Relaxed surfaces of Pt3V4Ru2 (I4/mmm)

Miller indices refer to the conventional cell with roughly a = 2.8 Å, c = 32.7 Å. A slab's termination, or an adsorbate's site, needn't be the most stable one. Unless it was free, the lattice is the bulk crystal's, which may come from another functional.

A (001) slab (3 Pt, 2 Ru and 4 V atoms, net moment 0.1 μB), relaxed in r2SCAN:
9
Lattice="2.7775 0 0 0 2.7775 0 0 0 28.8568" pbc="T T F"
Pt 0 0 7.337
V 1.389 1.389 9.094
Ru 0 0 10.841
V 1.389 1.389 12.501
Pt 0 0 14.428
V 1.389 1.389 16.356
Ru 0 0 18.016
V 1.389 1.389 19.763
Pt 0 0 21.52
